Relaxed structures from a DFT study of interstitial H at the 1/2⟨110⟩ edge dislocation in Pd (Fm-3m)

They can include metastable forms and reference structures, such as a clean host or a free molecule. Learned potentials proposed many of the starting structures, and made any amorphous part.

The defect in the dipole's cell (HPd744), relaxed in PBEsol with the first 504 atoms held:
745
Lattice="42.7653 0 0 0.0709 26.8455 2.3746 0 0 9.4982" pbc="T T T"
Pd 19.952 1.072 0.744
Pd 17.099 1.223 0.717
Pd 2.759 1.301 0.702
Pd 5.615 1.403 0.681
Pd 8.49 1.445 0.675
Pd 11.375 1.429 0.677
Pd 14.242 1.353 0.69
Pd 28.56 7.422 0.691
Pd 31.296 7.415 0.692
Pd 34.032 7.45 0.688
Pd 25.825 7.469 0.686
Pd 36.768 7.527 0.678
Pd 23.094 7.56 0.677
Pd 17.703 7.836 0.699
Pd 2.09 7.926 0.721
Pd 22.799 0.926 0.769
Pd 15.075 7.994 0.783
Pd 4.701 8.055 0.832
Pd 12.482 8.064 0.921
Pd 9.889 8.043 1.013
Pd 7.291 8.064 0.969
Pd 1.243 3.424 1.444
Pd 15.761 3.484 1.424
Pd 4.111 3.552 1.403
Pd 7.01 3.616 1.367
Pd 9.948 3.619 1.358
Pd 12.875 3.589 1.381
Pd 27.099 2.981 1.532
Pd 24.288 3.066 1.517
Pd 21.464 3.19 1.493
Pd 18.623 3.336 1.463
Pd 41.16 3.28 1.475
Pd 27.237 9.691 1.487
Pd 29.941 9.666 1.484
Pd 32.646 9.678 1.485
Pd 35.349 9.732 1.488
Pd 24.538 9.759 1.493
Pd 38.043 9.832 1.492
Pd 21.853 9.876 1.502
Pd 19.187 10.027 1.525
Pd 40.721 9.968 1.505
Pd 0.616 10.122 1.538
Pd 16.535 10.191 1.566
Pd 3.267 10.27 1.586
Pd 5.924 10.349 1.65
Pd 13.882 10.313 1.624
Pd 22.004 16.691 1.582
Pd 19.348 16.853 1.617
Pd 16.674 16.993 1.633
Pd 3.171 17.056 1.639
Pd 5.872 17.128 1.643
Pd 11.281 17.143 1.644
Pd 13.982 17.092 1.639
Pd 8.577 17.154 1.645
Pd 11.226 10.348 1.686
Pd 8.577 10.352 1.699
Pd 8.475 5.786 1.98
Pd 11.438 5.781 2
Pd 14.426 5.729 2.107
Pd 5.493 5.775 2.059
Pd 39.642 5.413 2.242
Pd 20.17 5.457 2.229
Pd 42.453 5.544 2.21
Pd 17.334 5.599 2.187
Pd 2.546 5.68 2.16
Pd 25.754 5.236 2.28
Pd 28.529 5.183 2.29
Pd 31.3 5.176 2.292
Pd 22.97 5.331 2.259
Pd 36.852 5.298 2.267
Pd 28.608 11.935 2.284
Pd 25.925 11.978 2.299
Pd 23.247 12.076 2.317
Pd 20.579 12.222 2.337
Pd 41.996 12.32 2.348
Pd 4.317 26.004 2.342
Pd 12.827 26.043 2.337
Pd 7.152 26.075 2.332
Pd 9.99 26.089 2.332
Pd 17.918 12.384 2.362
Pd 1.894 12.47 2.375
Pd 15.253 12.525 2.39
Pd 4.564 12.58 2.404
Pd 7.238 12.622 2.434
Pd 9.909 12.623 2.443
Pd 12.581 12.602 2.422
Pd 23.479 18.884 2.389
Pd 20.831 19.043 2.447
Pd 4.473 19.346 2.444
Pd 15.414 19.299 2.449
Pd 7.209 19.397 2.438
Pd 9.945 19.406 2.438
Pd 12.681 19.374 2.441
Pd 24.215 25.512 2.43
Pd 21.361 25.654 2.402
Pd 18.509 25.806 2.376
Pd 15.665 25.943 2.352
Pd 18.136 19.185 2.457
Pd 9.933 1.444 3.05
Pd 21.734 7.62 3.048
Pd 38.132 7.58 3.047
Pd 40.849 7.706 3.042
Pd 21.376 0.997 3.132
Pd 18.526 1.148 3.105
Pd 1.333 1.235 3.09
Pd 15.671 1.293 3.078
Pd 4.186 1.359 3.065
Pd 7.05 1.432 3.051
Pd 12.811 1.399 3.056
Pd 27.192 7.44 3.064
Pd 29.928 7.414 3.066
Pd 32.664 7.428 3.065
Pd 24.458 7.51 3.056
Pd 35.4 7.484 3.058
Pd 0.767 7.849 3.065
Pd 19.036 7.759 3.056
Pd 16.382 7.917 3.107
Pd 3.401 8 3.143
Pd 24.613 14.282 3.111
Pd 21.947 14.417 3.14
Pd 24.219 0.863 3.154
Pd 13.777 8.047 3.224
Pd 19.286 14.579 3.166
Pd 0.533 14.671 3.181
Pd 16.62 14.729 3.186
Pd 3.207 14.797 3.197
Pd 13.942 14.833 3.203
Pd 5.89 14.87 3.212
Pd 8.575 14.893 3.223
Pd 11.259 14.882 3.219
Pd 3.027 21.535 3.233
Pd 16.91 21.475 3.249
Pd 5.805 21.612 3.218
Pd 8.577 21.646 3.212
Pd 11.348 21.633 3.215
Pd 14.124 21.575 3.226
Pd 5.997 8.076 3.279
Pd 22.554 21.204 3.323
Pd 19.713 21.346 3.279
Pd 8.589 8.047 3.383
Pd 11.187 8.053 3.356
Pd 8.476 3.621 3.733
Pd 11.417 3.611 3.74
Pd 17.194 3.412 3.819
Pd 42.581 3.352 3.835
Pd 2.674 3.493 3.799
Pd 14.322 3.546 3.776
Pd 5.555 3.595 3.758
Pd 25.695 3.018 3.901
Pd 22.878 3.124 3.88
Pd 20.046 3.261 3.853
Pd 25.887 9.719 3.865
Pd 28.589 9.673 3.86
Pd 31.293 9.667 3.858
Pd 33.998 9.699 3.861
Pd 23.193 9.812 3.871
Pd 36.698 9.776 3.864
Pd 20.518 9.949 3.886
Pd 39.384 9.897 3.871
Pd 42.053 10.044 3.894
Pd 17.86 10.109 3.918
Pd 1.941 10.2 3.935
Pd 23.329 16.611 3.933
Pd 4.595 10.321 3.991
Pd 12.553 10.34 4.032
Pd 15.209 10.262 3.968
Pd 20.678 16.774 3.976
Pd 18.014 16.927 4.001
Pd 1.825 17.003 4.012
Pd 15.33 17.049 4.011
Pd 4.52 17.098 4.015
Pd 7.224 17.146 4.019
Pd 12.632 17.124 4.016
Pd 9.929 17.153 4.02
Pd 21.264 23.466 4.046
Pd 18.42 23.614 4.015
Pd 15.594 23.741 3.99
Pd 4.367 23.796 3.978
Pd 12.782 23.831 3.973
Pd 7.174 23.86 3.968
Pd 9.977 23.872 3.967
Pd 9.901 10.349 4.076
Pd 7.252 10.355 4.055
Pd 6.989 5.788 4.382
Pd 9.954 5.783 4.352
Pd 12.933 5.767 4.423
Pd 4.006 5.738 4.491
Pd 15.892 5.67 4.529
Pd 24.363 5.279 4.645
Pd 21.572 5.391 4.62
Pd 38.245 5.352 4.63
Pd 18.758 5.527 4.585
Pd 41.043 5.477 4.601
Pd 1.108 5.613 4.563
Pd 27.142 5.204 4.661
Pd 29.914 5.174 4.666
Pd 24.585 12.019 4.683
Pd 27.267 11.95 4.665
Pd 21.912 12.145 4.7
Pd 40.665 12.242 4.71
Pd 19.249 12.303 4.723
Pd 0.562 12.397 4.736
Pd 17.086 25.878 4.738
Pd 2.899 25.951 4.726
Pd 5.735 26.046 4.71
Pd 14.246 25.999 4.718
Pd 8.571 26.089 4.706
Pd 11.409 26.073 4.708
Pd 3.228 12.533 4.763
Pd 16.587 12.46 4.75
Pd 5.901 12.609 4.794
Pd 8.574 12.625 4.817
Pd 11.244 12.617 4.81
Pd 13.917 12.572 4.78
Pd 22.162 18.965 4.8
Pd 19.489 19.117 4.83
Pd 16.778 19.246 4.829
Pd 3.105 19.305 4.824
Pd 14.048 19.342 4.819
Pd 5.841 19.377 4.815
Pd 8.577 19.406 4.812
Pd 11.313 19.395 4.813
Pd 22.787 25.58 4.791
Pd 19.934 25.73 4.764
Pd 5.615 1.403 5.43
Pd 8.49 1.445 5.424
Pd 11.375 1.429 5.426
Pd 14.242 1.353 5.44
Pd 28.56 7.422 5.44
Pd 31.296 7.415 5.441
Pd 34.032 7.45 5.437
Pd 25.825 7.469 5.435
Pd 36.768 7.527 5.427
Pd 23.094 7.56 5.426
Pd 39.493 7.641 5.417
Pd 20.381 7.686 5.423
Pd 17.703 7.836 5.448
Pd 42.196 7.776 5.423
Pd 22.799 0.926 5.518
Pd 19.952 1.072 5.493
Pd 17.099 1.223 5.466
Pd 2.759 1.301 5.452
Pd 2.09 7.926 5.47
Pd 15.075 7.994 5.532
Pd 25.949 14.239 5.47
Pd 23.279 14.343 5.501
Pd 20.617 14.498 5.528
Pd 4.701 8.055 5.581
Pd 1.869 14.739 5.564
Pd 17.954 14.658 5.551
Pd 4.548 14.841 5.579
Pd 15.282 14.788 5.569
Pd 7.233 14.886 5.593
Pd 9.917 14.891 5.597
Pd 12.601 14.864 5.586
Pd 18.308 21.413 5.638
Pd 15.515 21.529 5.611
Pd 4.417 21.579 5.599
Pd 7.191 21.635 5.588
Pd 9.963 21.645 5.587
Pd 12.735 21.609 5.594
Pd 7.291 8.064 5.718
Pd 12.482 8.064 5.67
Pd 21.126 21.276 5.673
Pd 9.889 8.043 5.763
Pd 7.01 3.616 6.116
Pd 9.948 3.619 6.107
Pd 12.875 3.589 6.13
Pd 21.464 3.19 6.242
Pd 18.623 3.336 6.212
Pd 41.16 3.28 6.225
Pd 1.243 3.424 6.193
Pd 15.761 3.484 6.173
Pd 4.111 3.552 6.153
Pd 27.237 9.691 6.236
Pd 29.941 9.666 6.233
Pd 32.646 9.678 6.234
Pd 35.349 9.732 6.237
Pd 24.538 9.759 6.242
Pd 38.043 9.832 6.241
Pd 27.099 2.981 6.281
Pd 24.288 3.066 6.266
Pd 21.853 9.876 6.251
Pd 19.187 10.027 6.274
Pd 40.721 9.968 6.254
Pd 0.616 10.122 6.287
Pd 16.535 10.191 6.316
Pd 3.267 10.27 6.336
Pd 22.004 16.691 6.331
Pd 5.771 23.834 6.346
Pd 8.575 23.873 6.341
Pd 11.379 23.858 6.343
Pd 5.924 10.349 6.399
Pd 11.226 10.348 6.435
Pd 13.882 10.313 6.373
Pd 8.577 10.352 6.448
Pd 19.348 16.853 6.366
Pd 16.674 16.993 6.382
Pd 3.171 17.056 6.388
Pd 5.872 17.128 6.392
Pd 11.281 17.143 6.393
Pd 13.982 17.092 6.388
Pd 8.577 17.154 6.395
Pd 22.693 23.391 6.439
Pd 19.839 23.541 6.404
Pd 2.961 23.748 6.362
Pd 17.005 23.681 6.376
Pd 14.187 23.792 6.355
Pd 8.475 5.786 6.729
Pd 11.438 5.781 6.749
Pd 5.493 5.775 6.808
Pd 17.334 5.599 6.937
Pd 2.546 5.68 6.909
Pd 14.426 5.729 6.856
Pd 25.754 5.236 7.029
Pd 28.529 5.183 7.039
Pd 31.3 5.176 7.041
Pd 22.97 5.331 7.008
Pd 36.852 5.298 7.016
Pd 39.642 5.413 6.991
Pd 20.17 5.457 6.978
Pd 42.453 5.544 6.959
Pd 28.608 11.935 7.033
Pd 25.925 11.978 7.048
Pd 23.247 12.076 7.066
Pd 20.579 12.222 7.086
Pd 41.996 12.32 7.097
Pd 17.918 12.384 7.111
Pd 1.894 12.47 7.124
Pd 15.253 12.525 7.139
Pd 23.479 18.884 7.138
Pd 18.509 25.806 7.125
Pd 15.665 25.943 7.102
Pd 4.317 26.004 7.091
Pd 12.827 26.043 7.086
Pd 7.152 26.075 7.082
Pd 9.99 26.089 7.081
Pd 4.564 12.58 7.153
Pd 7.238 12.622 7.183
Pd 9.909 12.623 7.192
Pd 12.581 12.602 7.171
Pd 20.831 19.043 7.196
Pd 18.136 19.185 7.206
Pd 4.473 19.346 7.193
Pd 15.414 19.299 7.198
Pd 7.209 19.397 7.187
Pd 9.945 19.406 7.187
Pd 12.681 19.374 7.19
Pd 24.215 25.512 7.179
Pd 21.361 25.654 7.152
Pd 1.333 1.235 7.839
Pd 15.671 1.293 7.827
Pd 4.186 1.359 7.814
Pd 7.05 1.432 7.799
Pd 9.933 1.444 7.799
Pd 12.811 1.399 7.805
Pd 27.192 7.44 7.813
Pd 29.928 7.414 7.815
Pd 32.664 7.428 7.814
Pd 24.458 7.51 7.805
Pd 35.4 7.484 7.807
Pd 21.734 7.62 7.797
Pd 38.132 7.58 7.796
Pd 40.849 7.706 7.791
Pd 0.767 7.849 7.814
Pd 19.036 7.759 7.804
Pd 24.219 0.863 7.903
Pd 21.376 0.997 7.88
Pd 18.526 1.148 7.854
Pd 16.382 7.917 7.856
Pd 3.401 8 7.892
Pd 24.613 14.282 7.861
Pd 21.947 14.417 7.889
Pd 19.286 14.579 7.915
Pd 0.533 14.671 7.93
Pd 16.62 14.729 7.935
Pd 3.207 14.797 7.946
Pd 13.777 8.047 7.973
Pd 5.997 8.076 8.028
Pd 13.942 14.833 7.953
Pd 5.89 14.87 7.961
Pd 8.575 14.893 7.972
Pd 11.259 14.883 7.968
Pd 19.713 21.346 8.029
Pd 3.027 21.535 7.982
Pd 16.91 21.475 7.998
Pd 5.805 21.612 7.967
Pd 8.577 21.646 7.961
Pd 11.348 21.633 7.964
Pd 14.124 21.575 7.975
Pd 8.589 8.047 8.132
Pd 11.187 8.053 8.105
Pd 22.554 21.204 8.073
Pd 2.674 3.493 8.548
Pd 14.322 3.546 8.525
Pd 5.555 3.595 8.507
Pd 8.476 3.621 8.482
Pd 11.417 3.611 8.489
Pd 22.878 3.124 8.629
Pd 20.046 3.261 8.602
Pd 17.194 3.412 8.568
Pd 42.581 3.352 8.584
Pd 25.887 9.719 8.614
Pd 28.589 9.673 8.609
Pd 31.293 9.667 8.607
Pd 33.998 9.699 8.61
Pd 23.193 9.812 8.62
Pd 36.698 9.776 8.613
Pd 20.518 9.949 8.635
Pd 39.384 9.897 8.62
Pd 42.053 10.044 8.642
Pd 25.695 3.018 8.65
Pd 17.86 10.109 8.667
Pd 1.941 10.2 8.684
Pd 4.595 10.321 8.74
Pd 15.209 10.262 8.717
Pd 23.329 16.611 8.682
Pd 20.678 16.774 8.725
Pd 18.014 16.927 8.75
Pd 15.594 23.741 8.739
Pd 4.367 23.796 8.727
Pd 12.782 23.831 8.722
Pd 7.174 23.86 8.717
Pd 9.977 23.872 8.716
Pd 9.901 10.349 8.825
Pd 12.553 10.34 8.781
Pd 7.252 10.355 8.804
Pd 1.825 17.003 8.761
Pd 15.33 17.049 8.76
Pd 4.52 17.098 8.764
Pd 7.224 17.146 8.768
Pd 12.632 17.124 8.765
Pd 9.929 17.153 8.769
Pd 21.264 23.466 8.795
Pd 18.42 23.614 8.764
Pd 6.989 5.788 9.131
Pd 9.954 5.783 9.101
Pd 4.006 5.738 9.24
Pd 12.933 5.767 9.172
Pd 18.758 5.527 9.334
Pd 1.108 5.613 9.312
Pd 15.892 5.67 9.278
Pd 27.142 5.204 9.41
Pd 29.914 5.174 9.415
Pd 24.363 5.279 9.394
Pd 21.572 5.391 9.368
Pd 38.245 5.352 9.379
Pd 41.043 5.477 9.35
Pd 24.585 12.02 9.431
Pd 27.267 11.95 9.414
Pd 21.912 12.145 9.449
Pd 40.665 12.242 9.459
Pd 19.249 12.303 9.472
Pd 0.562 12.397 9.485
Pd 3.228 12.533 9.512
Pd 16.587 12.46 9.499
Pd 5.901 12.609 9.543
Pd 13.917 12.572 9.529
Pd 22.162 18.965 9.549
Pd 22.787 25.58 9.54
Pd 19.934 25.73 9.513
Pd 17.086 25.878 9.487
Pd 2.899 25.951 9.474
Pd 5.735 26.046 9.459
Pd 14.246 25.999 9.467
Pd 8.571 26.089 9.455
Pd 11.409 26.073 9.457
Pd 8.574 12.625 9.566
Pd 11.244 12.617 9.559
Pd 19.489 19.117 9.579
Pd 16.778 19.246 9.578
Pd 3.105 19.305 9.573
Pd 14.048 19.342 9.568
Pd 5.841 19.377 9.564
Pd 8.577 19.406 9.561
Pd 11.313 19.395 9.562
Pd 39.493 7.641 10.166
Pd 20.381 7.686 10.172
Pd 42.196 7.776 10.172
Pd 25.949 14.239 10.219
Pd 23.279 14.343 10.25
Pd 20.617 14.498 10.277
Pd 1.869 14.739 10.313
Pd 17.954 14.658 10.3
Pd 4.548 14.841 10.328
Pd 15.282 14.788 10.318
Pd 7.233 14.886 10.342
Pd 9.917 14.891 10.346
Pd 12.601 14.864 10.335
Pd 4.417 21.579 10.348
Pd 7.191 21.635 10.337
Pd 9.963 21.645 10.336
Pd 12.735 21.609 10.343
Pd 21.126 21.276 10.422
Pd 18.308 21.413 10.386
Pd 15.515 21.529 10.36
Pd 2.961 23.748 11.111
Pd 17.005 23.681 11.125
Pd 5.771 23.834 11.095
Pd 14.187 23.792 11.104
Pd 8.575 23.873 11.09
Pd 11.379 23.858 11.092
Pd 22.693 23.391 11.188
Pd 19.839 23.541 11.153
Pd 42.673 1.164 0.728
Pd 28.474 0.745 0.797
Pd 31.312 0.735 0.797
Pd 25.637 0.811 0.789
Pd 34.15 0.778 0.789
Pd 36.986 0.883 0.773
Pd 39.826 1.018 0.752
Pd 29.905 2.948 1.537
Pd 32.708 2.964 1.534
Pd 35.514 3.033 1.522
Pd 38.33 3.145 1.501
Pd 24.655 16.542 1.532
Pd 27.312 16.471 1.469
Pd 32.612 16.454 1.456
Pd 35.271 16.496 1.524
Pd 37.925 16.632 1.577
Pd 40.579 16.793 1.614
Pd 0.483 16.938 1.633
Pd 28.672 18.758 2.148
Pd 31.27 18.762 2.13
Pd 33.863 18.724 2.24
Pd 34.073 5.215 2.285
Pd 31.292 11.926 2.283
Pd 33.978 11.953 2.295
Pd 36.661 12.033 2.309
Pd 39.333 12.165 2.325
Pd 26.082 18.76 2.273
Pd 36.462 18.821 2.382
Pd 39.102 18.986 2.445
Pd 35.703 25.47 2.432
Pd 38.557 25.603 2.407
Pd 41.405 25.748 2.384
Pd 1.481 25.889 2.361
Pd 41.791 19.128 2.46
Pd 1.742 19.252 2.454
Pd 27.071 25.415 2.453
Pd 29.946 25.38 2.456
Pd 32.831 25.392 2.45
Pd 38.404 0.946 3.137
Pd 41.249 1.09 3.115
Pd 27.286 14.211 3.08
Pd 29.958 14.192 3.062
Pd 32.628 14.195 3.075
Pd 35.303 14.242 3.106
Pd 37.973 14.361 3.133
Pd 29.893 0.732 3.172
Pd 32.733 0.746 3.167
Pd 27.055 0.771 3.17
Pd 35.566 0.823 3.155
Pd 40.634 14.517 3.159
Pd 37.357 21.149 3.339
Pd 40.208 21.29 3.286
Pd 0.244 21.421 3.257
Pd 25.463 21.076 3.408
Pd 28.438 21.032 3.511
Pd 31.38 21.029 3.544
Pd 34.363 21.022 3.506
Pd 28.639 16.464 3.817
Pd 31.289 16.463 3.81
Pd 31.307 2.948 3.911
Pd 28.503 2.958 3.91
Pd 34.111 2.992 3.903
Pd 36.92 3.084 3.886
Pd 39.743 3.21 3.863
Pd 25.983 16.494 3.876
Pd 33.942 16.466 3.866
Pd 36.6 16.552 3.929
Pd 39.25 16.713 3.972
Pd 41.911 16.867 4
Pd 41.495 23.557 4.024
Pd 1.554 23.69 3.999
Pd 27.007 23.223 4.131
Pd 32.859 23.205 4.141
Pd 24.125 23.321 4.087
Pd 35.781 23.27 4.093
Pd 38.651 23.41 4.051
Pd 29.925 23.203 4.152
Pd 29.972 18.768 4.495
Pd 32.573 18.752 4.546
Pd 27.378 18.747 4.578
Pd 32.687 5.189 4.664
Pd 35.462 5.251 4.651
Pd 29.951 11.926 4.656
Pd 32.635 11.935 4.662
Pd 35.32 11.986 4.677
Pd 37.998 12.094 4.691
Pd 24.785 18.808 4.712
Pd 35.167 18.751 4.696
Pd 42.826 25.82 4.747
Pd 37.778 18.906 4.795
Pd 40.443 19.057 4.83
Pd 0.381 19.192 4.833
Pd 28.506 25.389 4.832
Pd 31.391 25.378 4.828
Pd 34.27 25.415 4.813
Pd 25.641 25.456 4.818
Pd 37.129 25.53 4.791
Pd 39.98 25.673 4.77
Pd 28.622 14.197 5.442
Pd 31.292 14.192 5.439
Pd 28.475 0.743 5.547
Pd 31.316 0.73 5.544
Pd 25.637 0.811 5.538
Pd 34.15 0.779 5.537
Pd 36.984 0.88 5.521
Pd 39.825 1.017 5.5
Pd 42.672 1.163 5.477
Pd 33.966 14.212 5.465
Pd 36.639 14.293 5.496
Pd 39.304 14.438 5.521
Pd 41.966 14.595 5.545
Pd 41.612 21.356 5.644
Pd 1.637 21.481 5.618
Pd 23.996 21.133 5.732
Pd 38.795 21.219 5.673
Pd 26.953 21.042 5.841
Pd 35.898 21.082 5.759
Pd 29.912 21.031 5.905
Pd 32.873 21.028 5.894
Pd 38.33 3.144 6.25
Pd 27.312 16.47 6.218
Pd 29.963 16.464 6.179
Pd 32.614 16.46 6.206
Pd 29.906 2.946 6.285
Pd 32.709 2.963 6.283
Pd 35.515 3.033 6.271
Pd 24.655 16.542 6.281
Pd 35.273 16.497 6.277
Pd 37.925 16.633 6.327
Pd 40.579 16.792 6.363
Pd 0.484 16.937 6.382
Pd 37.22 23.337 6.439
Pd 40.075 23.483 6.41
Pd 0.143 23.625 6.385
Pd 28.463 23.206 6.521
Pd 31.397 23.198 6.521
Pd 34.332 23.218 6.484
Pd 25.563 23.261 6.484
Pd 28.672 18.758 6.897
Pd 31.272 18.762 6.875
Pd 34.073 5.215 7.033
Pd 31.292 11.926 7.031
Pd 33.978 11.954 7.044
Pd 33.866 18.738 6.99
Pd 26.083 18.76 7.021
Pd 36.661 12.034 7.059
Pd 39.333 12.165 7.074
Pd 36.464 18.827 7.13
Pd 41.403 25.747 7.133
Pd 1.48 25.888 7.11
Pd 39.105 18.984 7.193
Pd 41.792 19.126 7.208
Pd 1.743 19.252 7.203
Pd 27.072 25.414 7.202
Pd 29.951 25.375 7.205
Pd 32.838 25.385 7.194
Pd 35.699 25.466 7.176
Pd 38.554 25.599 7.155
Pd 27.285 14.21 7.829
Pd 29.957 14.191 7.811
Pd 32.628 14.194 7.823
Pd 29.896 0.73 7.92
Pd 32.733 0.747 7.917
Pd 27.057 0.77 7.918
Pd 35.566 0.823 7.905
Pd 38.404 0.947 7.885
Pd 41.248 1.09 7.864
Pd 35.304 14.242 7.856
Pd 37.973 14.363 7.883
Pd 40.635 14.517 7.908
Pd 40.213 21.289 8.031
Pd 0.245 21.42 8.005
Pd 37.384 21.148 8.059
Pd 34.405 21.041 8.187
Pd 25.463 21.076 8.156
Pd 28.439 21.031 8.259
Pd 31.38 21.025 8.268
Pd 36.92 3.085 8.635
Pd 39.742 3.21 8.612
Pd 25.983 16.494 8.625
Pd 28.638 16.464 8.566
Pd 31.286 16.457 8.558
Pd 33.942 16.464 8.614
Pd 31.307 2.949 8.66
Pd 28.503 2.958 8.658
Pd 34.111 2.992 8.653
Pd 36.6 16.557 8.678
Pd 39.251 16.714 8.721
Pd 41.912 16.867 8.749
Pd 1.554 23.69 8.747
Pd 24.125 23.321 8.836
Pd 35.787 23.272 8.827
Pd 38.652 23.41 8.8
Pd 41.495 23.556 8.772
Pd 27.008 23.223 8.88
Pd 29.932 23.198 8.9
Pd 32.87 23.196 8.872
Pd 29.971 18.767 9.244
Pd 27.377 18.747 9.327
Pd 32.568 18.734 9.288
Pd 32.686 5.19 9.413
Pd 35.462 5.251 9.401
Pd 29.95 11.925 9.405
Pd 32.635 11.934 9.411
Pd 35.32 11.986 9.426
Pd 37.999 12.095 9.44
Pd 35.157 18.759 9.438
Pd 24.785 18.808 9.461
Pd 37.778 18.908 9.543
Pd 37.127 25.529 9.542
Pd 39.979 25.673 9.518
Pd 42.825 25.82 9.496
Pd 40.444 19.058 9.58
Pd 0.382 19.192 9.582
Pd 28.51 25.387 9.579
Pd 31.398 25.372 9.575
Pd 34.27 25.419 9.561
Pd 25.642 25.456 9.567
Pd 28.622 14.197 10.191
Pd 31.292 14.189 10.188
Pd 33.965 14.209 10.214
Pd 36.639 14.294 10.244
Pd 39.304 14.439 10.27
Pd 41.966 14.595 10.294
Pd 36.004 21.067 10.449
Pd 38.815 21.22 10.426
Pd 41.618 21.357 10.394
Pd 1.638 21.481 10.367
Pd 23.995 21.133 10.481
Pd 26.949 21.042 10.589
Pd 32.793 21.01 10.614
Pd 29.904 21.03 10.655
Pd 29.963 16.463 10.929
Pd 0.145 23.626 11.135
H 34.437 21.407 11.234
Pd 34.331 23.246 11.229
Pd 25.563 23.261 11.234
Pd 37.229 23.344 11.196
Pd 40.08 23.486 11.161
Pd 28.461 23.206 11.269
Pd 31.388 23.206 11.277
